Relaxed structures: amorphous Hf67Si23Al10 oxynitride with 30% N

A learned potential made each cell by melting and quenching, and DFT then relaxed it at 0 K.

A cell of the glass, with its volume free (Al4Hf24N18O43Si8), relaxed in r2SCAN+rVV10:
97
Lattice="10.5215 0 0 0 10.5215 0 0 0 10.5215" pbc="T T T"
O 10.049 0.135 0.004
O 0.928 4.451 0.128
Hf 2.285 8.144 0.298
Hf 7.69 3.574 0.594
Hf 10.122 6.032 0.617
Hf 2.202 2.909 0.719
N 3.346 1.197 0.825
N 4.323 7.995 0.826
O 6.736 9.638 0.979
N 8.148 1.69 1.213
Si 9.572 0.803 1.413
O 1.565 6.573 1.4
O 0.329 1.825 1.75
O 5.909 2.979 1.696
O 6.474 6.933 1.77
Hf 8.023 8.199 1.807
N 1.772 9.335 1.895
Hf 6.275 0.916 1.985
O 8.479 4.888 1.971
N 4.172 5.653 2.003
Si 4.912 7.19 2.216
Al 2.99 0.136 2.259
O 9.783 7.341 2.266
O 9.326 9.945 2.348
N 2.567 3.44 2.645
O 4.665 10.354 2.842
Hf 4.637 3.875 2.977
Hf 2.091 5.488 2.962
O 0.204 4.478 3.062
Hf 0.456 8.677 3.298
Si 9.116 4.702 3.489
Hf 0.715 2.453 3.68
O 4.762 7.777 3.686
O 2.257 0.945 3.836
N 6.919 0.778 3.912
O 7.396 8.515 3.863
O 8.627 3.232 3.977
O 1.159 6.878 4.105
O 10.176 0.908 4.293
O 4.744 2.354 4.305
O 6.047 4.535 4.383
Hf 5.495 9.459 4.535
O 3.336 5.472 4.66
O 2.107 9.037 4.698
N 9.043 5.786 4.77
Hf 8.565 0.006 4.96
Hf 6.933 2.632 4.967
O 9.715 8.835 5.096
Si 2.477 0 5.18
O 0.408 3.303 5.541
Hf 8.238 7.441 5.573
N 4.074 0.167 5.738
Hf 2.359 7.201 5.725
Si 4.29 1.873 5.813
Hf 5.089 5.66 5.823
N 4.289 7.604 6.201
O 2.954 2.612 6.35
N 6.763 9.452 6.326
O 1.409 0.33 6.39
N 8.093 1.494 6.402
Hf 10.12 5.005 6.454
N 5.648 2.373 6.681
N 6.774 6.506 6.822
O 1.488 5.849 6.94
Hf 1.197 2.309 7.193
O 1.457 8.317 7.247
N 8.468 4.204 7.362
N 9.381 6.956 7.42
O 4.455 4.833 7.459
Hf 5.667 8.114 7.494
Si 8.421 2.574 7.711
Hf 6.392 0.568 7.775
Al 1.611 9.985 7.974
O 0.657 3.916 8.102
Si 0.135 7.797 8.144
O 9.753 1.659 8.349
O 10.368 9.533 8.351
Hf 5.162 3.341 8.568
O 1.913 1.188 8.735
Hf 7.866 6 8.695
O 4.71 1.412 8.868
O 7.211 2.377 8.87
O 5.366 9.597 8.908
O 7.907 10.308 8.877
Hf 1.913 5.263 8.986
Si 9.421 0.173 9.062
O 3.293 6.716 9.328
O 2.678 9.498 9.315
O 6.129 7.186 9.406
N 0.665 7.047 9.568
Al 3.371 0.601 9.654
O 6.287 4.62 9.808
N 3.514 4.023 9.922
O 8.908 4.716 9.978
Hf 4.663 5.827 10.412
Al 5.711 8.7 10.375
O 8.532 7.234 10.481

A cell of the glass, with its volume free (Al3Hf25N19O44Si9), relaxed in r2SCAN+rVV10:
100
Lattice="10.7201 0 0 0 10.7201 0 0 0 10.7201" pbc="T T T"
Hf 2.437 8.795 0.201
N 1.113 6.898 0.442
Si 8.024 9.256 0.431
Hf 0.429 4.96 0.591
Si 4.781 6.431 0.684
O 8.82 7.819 0.836
N 3.534 10.528 0.767
O 9.084 10.556 0.783
N 5.216 2.216 0.894
O 6.364 6.342 0.933
Hf 3.183 1.811 1.012
Si 8.284 2.689 1.03
O 3.76 5.135 0.971
O 9.89 2.841 1.057
N 4.169 7.93 1.13
Hf 8.221 5.881 1.454
O 1.788 3.559 1.608
O 7.487 3.995 1.595
Hf 5.1 9.623 1.591
O 1.595 9.042 2.073
O 7.39 9.385 2.133
O 7.669 1.66 2.168
N 10.421 5.454 2.47
Al 8.483 0.158 2.556
Hf 0.764 7.248 2.613
N 1.866 1.068 2.684
Hf 0.379 2.555 2.809
Hf 5.951 2.887 2.778
O 3.897 2.542 2.969
Hf 3.124 4.595 3.042
O 9.998 0.85 3.167
O 10.002 8.721 3.212
O 5.119 4.771 3.271
O 8.003 6.503 3.322
Hf 0.744 10.234 3.426
O 2.439 6.436 3.464
O 4.686 9.911 3.735
O 9.49 3.394 3.853
Hf 8.161 8.31 3.972
Hf 3.395 0.789 4.099
O 6.024 1.463 4.307
O 7.924 10.429 4.276
O 7.056 3.828 4.361
N 1.376 3.57 4.491
Hf 10.543 5.008 4.637
O 0.456 7.007 4.766
N 1.92 10.341 5.044
Si 8.432 3.429 5.124
Si 7.262 0.884 5.229
O 6.522 7.913 5.234
N 3.476 4.833 5.344
Hf 5.562 4.869 5.363
O 3.529 2.164 5.528
Hf 5.152 9.356 5.742
N 8.508 1.881 5.802
Si 2.532 3.461 5.785
O 8.984 8.099 5.836
Hf 2.362 6.57 5.865
N 8.988 4.75 6.018
N 3.666 8.085 6.211
O 6.6 0.083 6.493
Al 10.42 7.268 6.456
N 5.738 3.292 6.635
O 0.575 5.552 6.656
O 3.97 0.051 6.88
O 1.104 8.083 7.043
Hf 2.039 9.827 7.007
Al 9.732 1.419 7.112
Hf 7.44 7.372 7.062
N 6.077 5.862 7.215
O 0.293 0.159 7.487
Hf 4.406 2.013 7.5
N 2.515 3.092 7.513
O 10.607 2.835 7.814
O 3.047 5.933 7.816
N 6.065 8.66 7.778
Si 6.346 4.286 7.922
O 9.42 6.847 7.959
Hf 9.733 4.712 8.058
Hf 4.332 7.544 8.149
O 8.659 0.776 8.358
O 7.884 4.132 8.374
Hf 6.986 10.306 8.624
Si 1.389 2.72 8.828
O 3.097 8.893 8.922
O 5.654 1.142 9.017
N 5.295 3.7 9.169
O 1.176 4.288 9.439
Hf 3.393 4.653 9.362
N 8.578 9.102 9.428
Hf 10.127 0.035 9.608
O 0.762 1.513 9.779
O 2.949 2.593 9.819
O 4.589 6.33 9.762
Hf 10.022 7.515 9.898
O 0.592 9.208 9.915
Si 5.937 2.382 10.123
O 7.587 2.312 10.332
N 9.464 5.505 10.296
O 6.478 9.764 10.662

A cell of the glass, with its volume free (Al4Hf24N18O43Si8), relaxed in r2SCAN+rVV10:
97
Lattice="10.4216 0 0 0 10.4216 0 0 0 10.4216" pbc="T T T"
Si 10.192 4.764 0.31
Hf 6.861 6.145 0.39
Hf 2.875 10.377 0.424
O 2.768 3.927 0.624
N 8.529 4.741 0.59
O 5.097 7.231 0.69
O 7.87 9.98 0.676
Al 0.609 7.615 0.795
O 0.979 1.446 0.875
Hf 9.852 10.356 1.022
Hf 5.986 8.999 1.104
Hf 3.74 5.729 1.231
O 5.595 4.671 1.357
O 3.796 1.633 1.531
Hf 5.645 2.686 1.462
O 1.394 9.387 1.518
N 7.764 2.325 1.634
O 2.074 6.911 1.633
O 0.314 4.202 1.8
O 7.213 7.553 1.931
O 3.937 9.384 1.861
Hf 1.91 2.87 2.137
O 9.936 7.543 2.218
O 6 0.191 2.512
Hf 8.9 3.648 2.745
O 9.699 0.459 2.966
O 4.152 6.718 3.02
Hf 2.609 8.274 2.998
O 3.17 4.017 3.15
O 2.207 1.149 3.359
O 5.486 2.561 3.529
O 7.869 5.241 3.491
Hf 8.48 7.288 3.453
Hf 4.283 0.838 3.555
Hf 7.712 0.795 3.581
O 0.368 2.88 3.852
O 7.859 9.098 4.116
N 8.087 2.66 4.413
O 1.325 9.168 4.406
O 3.837 9.46 4.454
Hf 0.647 0.665 4.585
Si 4.323 6.509 4.638
Si 3.394 3.858 4.756
Hf 6.63 4.043 4.771
O 5.662 7.378 4.912
N 2.753 7.186 5.011
O 5.909 0.296 5.179
N 4.602 4.912 5.227
O 3.541 2.298 5.267
O 9.572 7.559 5.306
O 9.007 0.43 5.354
Si 0.485 3.531 5.402
O 1.933 4.36 5.356
Al 5.537 8.957 5.62
Si 2.651 8.923 5.746
Al 8.703 9.07 5.812
N 9.964 4.812 5.859
Hf 0.923 6.546 5.966
O 2.17 0.107 6.173
N 0.57 2.122 6.364
O 5.98 2.907 6.447
N 7.142 5.159 6.416
Al 5.915 1.218 6.647
O 7.115 8.657 6.654
O 4.111 8.84 6.759
Si 8.718 4.829 7
N 1.581 8.23 7.025
Hf 9.053 1.399 7.188
Hf 2.634 1.788 7.17
N 9.512 9.763 7.437
O 5.009 6.475 7.491
Hf 5.311 4.451 7.623
O 1.895 5.844 7.573
Hf 7.018 6.898 7.678
O 4.537 1.071 7.798
O 8.591 3.364 7.843
O 3.411 3.561 7.9
O 8.945 6.162 7.923
N 7.064 0.71 8.059
Hf 3.275 7.384 8.155
Hf 0.891 9.544 8.374
N 1.815 1.061 8.967
Si 5.666 1.039 9.066
Hf 2.171 4.641 9.139
O 6.567 5.079 9.075
Hf 8.236 9.472 9.108
N 9.416 1.238 9.542
N 7.101 7.844 9.534
O 2.689 8.897 9.476
N 0.328 3.588 9.621
Si 0.547 1.939 9.72
N 3.452 6.026 9.659
N 5.962 2.525 9.801
Hf 8.011 2.985 9.91
N 10.198 8.883 10.002
O 5.062 10.325 10.09
O 0.531 6.087 10.235

A cell of the glass, with its volume free (Al3Hf25N19O44Si9), relaxed in r2SCAN+rVV10:
100
Lattice="10.7074 0 0 0 10.7074 0 0 0 10.7074" pbc="T T T"
N 1.91 5.27 0.011
Hf 9.528 3.248 0.125
O 10.255 6.874 0.33
O 0.343 10.027 0.287
Si 8.75 6.377 0.593
O 2.783 8.113 0.735
N 5.169 1.044 0.775
Hf 1.846 3.302 0.844
O 5.885 3.722 0.764
Si 9.531 10.284 0.804
Si 4.716 2.626 1.019
O 9.496 1.241 1.131
N 5.782 8.95 1.152
N 8.487 4.843 1.29
Hf 1.277 6.758 1.286
O 7.952 7.582 1.36
O 5.594 6.119 1.468
O 1.587 1.391 1.691
Hf 2.002 10.158 1.79
Si 5.276 10.447 1.778
N 0.133 3.502 2.015
Hf 4.432 7.658 2.129
O 3.758 3.081 2.277
O 9.259 9.673 2.304
Hf 6.606 4.71 2.64
O 0.985 8.532 2.604
O 2.819 6.462 2.74
N 3.897 9.898 2.695
Hf 10.485 1.628 2.83
Hf 7.367 8.729 2.859
O 0.197 6.134 2.979
O 6.504 10.645 2.951
O 6.244 2.879 3.444
Hf 9.633 4.576 3.369
O 8.881 2.646 3.622
N 0.911 0.12 3.801
O 7.915 5.416 3.893
N 5.648 7.926 3.918
Hf 10.397 9.114 4.028
O 5.131 5.078 4.063
Hf 7.305 1.351 4.44
Hf 4.394 3.146 4.413
Hf 1.668 6.197 4.377
O 8.561 8.132 4.37
O 9.151 0.246 4.603
Hf 4.782 9.924 4.688
O 2.744 4.49 4.803
O 5.08 1.212 4.869
Al 4.922 6.562 4.96
O 2.111 2.187 5.146
O 0.311 4.428 5.058
Si 1.543 0.595 5.311
O 3.267 7.142 5.273
O 2.79 10.24 5.429
N 0.617 7.726 5.54
N 6.789 10.035 5.619
Si 1.63 3.689 5.74
Hf 7.382 7.993 6.13
O 7.893 2.201 6.156
O 4.718 3.355 6.399
O 5.741 6.614 6.523
Hf 2.419 8.518 6.607
O 4.454 9.147 6.611
Hf 9.269 0.25 6.677
N 0.617 0.513 6.714
O 9.395 8.921 6.795
Si 10.209 7.411 6.888
N 8.754 6.497 6.999
N 1.893 3.971 7.367
Hf 5.872 10.36 7.516
N 7.619 0.529 7.973
Hf 7.048 2.611 7.954
Al 4.745 6.444 7.993
O 0.478 6.801 8.043
O 3.192 7.226 7.995
O 6.883 8.656 8.026
Hf 3.684 3.148 8.057
O 2.938 1.278 8.412
O 7.121 4.646 8.361
Si 8.411 5.679 8.435
O 1.932 9.328 8.412
O 5.326 1.699 8.462
O 9.92 0.546 8.794
O 4.605 4.814 8.781
Hf 1.201 0.455 8.998
Hf 0.925 4.951 8.954
O 9.6 4.734 9.126
O 4.96 9.943 9.337
Si 8.399 0.688 9.431
Hf 3.473 8.586 9.615
N 8.078 2.328 9.738
N 5.156 7.2 9.666
Al 4.171 0.868 9.843
N 7.836 6.554 9.828
N 0.697 2.863 9.931
Hf 6.867 8.461 10.108
Hf 5.98 5.4 10.224
O 3.684 2.72 10.391
N 8.235 10.06 10.475
O 2.792 10.548 10.507

A cell of the glass, with its volume free (Al4Hf26N20O46Si9), relaxed in r2SCAN+rVV10:
105
Lattice="10.9613 0 0 0 10.9613 0 0 0 10.9613" pbc="T T T"
O 1.821 2.943 0.313
Hf 3.317 4.449 0.285
Hf 5.897 2.282 0.451
N 6.543 7.412 0.54
O 10.729 5.584 0.578
O 0.784 8.068 0.591
Hf 0.51 10.083 0.657
O 7.412 10.627 1.047
O 4.465 5.993 1.197
O 3.829 8.806 1.155
N 9.618 3.185 1.342
Hf 8.152 8.707 1.3
Hf 8.973 1.133 1.448
O 4.863 0.666 1.5
O 4.471 3.348 1.557
Hf 9.173 5.139 1.824
O 2.245 4.984 1.945
Al 6.041 6.285 1.919
N 9.779 10.011 1.92
Hf 0.7 3.195 1.993
N 2.028 10.431 2.109
O 7.034 1.897 2.201
O 7.076 4.86 2.219
N 9.199 7.249 2.449
O 10.92 1.309 2.542
Si 3.017 9.134 2.552
Hf 6.285 0.13 2.822
O 0.08 4.806 3.04
Al 1.592 6.148 3.289
O 2.253 7.897 3.307
N 7.257 9.236 3.266
N 2.1 2.557 3.425
Hf 3.581 3.876 3.365
O 4.142 9.755 3.61
Hf 1.42 0.659 3.673
O 6.024 6.622 3.671
O 8.56 0.746 3.834
Hf 9.32 9.802 3.895
Si 9.622 6.866 4.014
O 8.903 5.306 4.143
Hf 6.808 4.762 4.264
N 2.778 5.43 4.502
N 5.177 3.655 4.609
N 0.235 6.684 4.623
O 0.343 9.935 4.594
O 10.151 2.646 4.743
O 5.661 0.726 4.776
Hf 6.847 8.101 4.933
O 8.942 7.961 5.034
Si 8.842 1.81 5.081
Hf 10.705 4.512 5.119
O 7.551 2.803 5.312
O 2.748 0.956 5.488
Hf 4.141 10.431 5.507
Al 5.809 2.287 5.571
Hf 1.274 8.292 5.573
O 7.125 6.011 5.914
O 7.576 9.859 5.927
O 5.22 8.555 5.987
Si 2.577 5.284 6.133
O 9.153 0.876 6.38
N 1.303 4.041 6.388
N 2.75 9.343 6.614
N 9.635 4.911 6.894
Hf 2.567 2.486 6.963
O 3.771 4.464 6.958
N 2.158 6.638 7.055
O 0.151 8.867 7.114
Si 8.017 10.878 7.089
O 4.783 2.159 7.156
Si 8.114 5.607 7.17
O 4.85 10.614 7.533
O 6.956 1.053 7.622
O 1.307 1.061 7.804
Hf 4.484 8.604 7.879
O 8.361 7.046 7.962
Si 5.438 1.021 8.235
Hf 0.259 4.632 8.22
O 7.095 4.864 8.251
Hf 1.562 10.045 8.284
O 8.516 10.037 8.357
Hf 4.972 5.014 8.498
Hf 9.715 8.509 8.53
O 1.968 3.333 8.749
Si 2.09 6.801 8.759
N 5.513 6.977 8.822
O 2.686 8.324 9.09
N 0.422 6.588 9.17
O 10.317 3.27 9.367
O 0.058 9.608 9.553
N 3.211 5.857 9.68
N 5.038 1.176 9.831
Hf 0.987 1.804 9.804
O 4.866 9.328 9.794
Hf 7.503 6.556 9.863
O 5.132 3.949 10.144
N 2.104 0.064 10.152
Al 8.995 3.367 10.548
N 9.191 7.72 10.477
O 7.788 2.129 10.66
Hf 4.51 7.455 10.697
O 8.262 4.975 10.754
Si 10.788 6.999 10.787
O 10.487 0.907 10.907
Hf 3.953 10.714 10.925

A cell of the glass, with its volume free (Al4Hf24N18O43Si8), relaxed in r2SCAN+rVV10:
97
Lattice="10.5424 0 0 0 10.5424 0 0 0 10.5424" pbc="T T T"
O 3.014 9.699 0.149
Hf 3.95 0.987 0.248
O 2.35 7.148 0.16
Si 9.429 0.657 0.291
Hf 0.701 3.656 0.393
N 4.992 6.441 0.41
O 4.498 3.154 0.57
O 10.355 7.588 0.551
N 8.071 10.209 0.619
N 0.233 10.183 0.702
O 1.999 1.809 0.785
Hf 4.074 8.134 1.101
Si 6.505 5.95 1.19
O 10.246 5.176 1.332
O 2.23 4.721 1.368
N 7.806 6.992 1.418
O 5.538 9.406 1.413
N 10.003 1.977 1.454
Si 0.899 0.894 1.651
Hf 8.975 8.539 1.843
Hf 1.203 6.539 1.88
O 4.506 1.073 2.311
O 7.076 2.12 2.344
O 6.056 4.898 2.316
Hf 6.722 0.117 2.489
Hf 5.222 3.172 2.597
O 2.964 7.489 2.666
N 1.47 0.35 3.122
N 0.102 7.956 3.118
Hf 8.876 2.667 3.224
Al 3.049 1.167 3.418
O 3.211 2.923 3.439
N 8.661 10.146 3.442
O 5.506 7.51 3.49
O 0.984 5.465 3.72
O 8.106 7.395 3.944
O 8.748 4.51 3.963
Al 3.9 7.141 4.118
Hf 0.027 9.656 4.184
Hf 9.764 6.364 4.357
O 6.189 0.266 4.493
O 5.794 3.165 4.463
O 0.009 2.417 4.566
Si 6.646 7.277 4.621
Hf 2.255 4.238 4.655
N 3.687 5.535 4.888
O 3.557 0.65 5.044
O 8.174 2.028 5.098
O 6.451 5.705 5.119
O 3.892 8.46 5.276
Hf 5.367 1.715 5.708
O 1.573 9.491 5.679
O 9.889 8.312 5.814
Si 3.153 9.802 5.814
Si 9.652 2.089 5.88
Hf 7.917 4.418 6.042
N 6.66 8.307 6.026
Hf 7.612 10.225 5.975
O 3.832 3.105 6.308
N 9.481 5.788 6.258
O 9.754 0.509 6.421
Hf 4.969 4.984 6.419
O 1.443 4.038 6.463
O 6.299 3.302 6.867
Al 0.831 8.324 6.863
Al 4.95 8.432 7.027
N 9.365 3.151 7.142
O 1.513 6.785 7.183
N 6.392 0.748 7.298
O 3.783 9.802 7.274
O 4.598 6.711 7.387
Hf 8.447 7.365 7.357
O 1.251 1.399 7.521
N 7.192 5.686 7.538
Hf 0.37 5.231 7.749
Hf 2.5 2.848 7.814
O 8.286 9.472 7.791
Si 0.043 0.415 7.974
N 0.584 9.42 8.304
Hf 5.83 2.445 8.699
O 4.8 4.453 8.673
O 9.946 6.797 8.694
Si 9.077 2.865 8.804
O 5.465 8.556 8.807
O 3.797 1.807 8.932
Hf 5.986 6.455 8.966
N 9.704 1.262 9.209
N 1.941 4.2 9.251
Hf 6.97 9.778 9.287
O 7.592 2.73 9.412
O 7.673 7.619 9.356
N 9.813 4.211 9.52
O 5.8 0.798 10.045
Hf 1.201 8.785 10.092
Hf 3.597 4.817 10.4
O 7.104 5.164 10.38
Hf 8.984 6.054 10.355
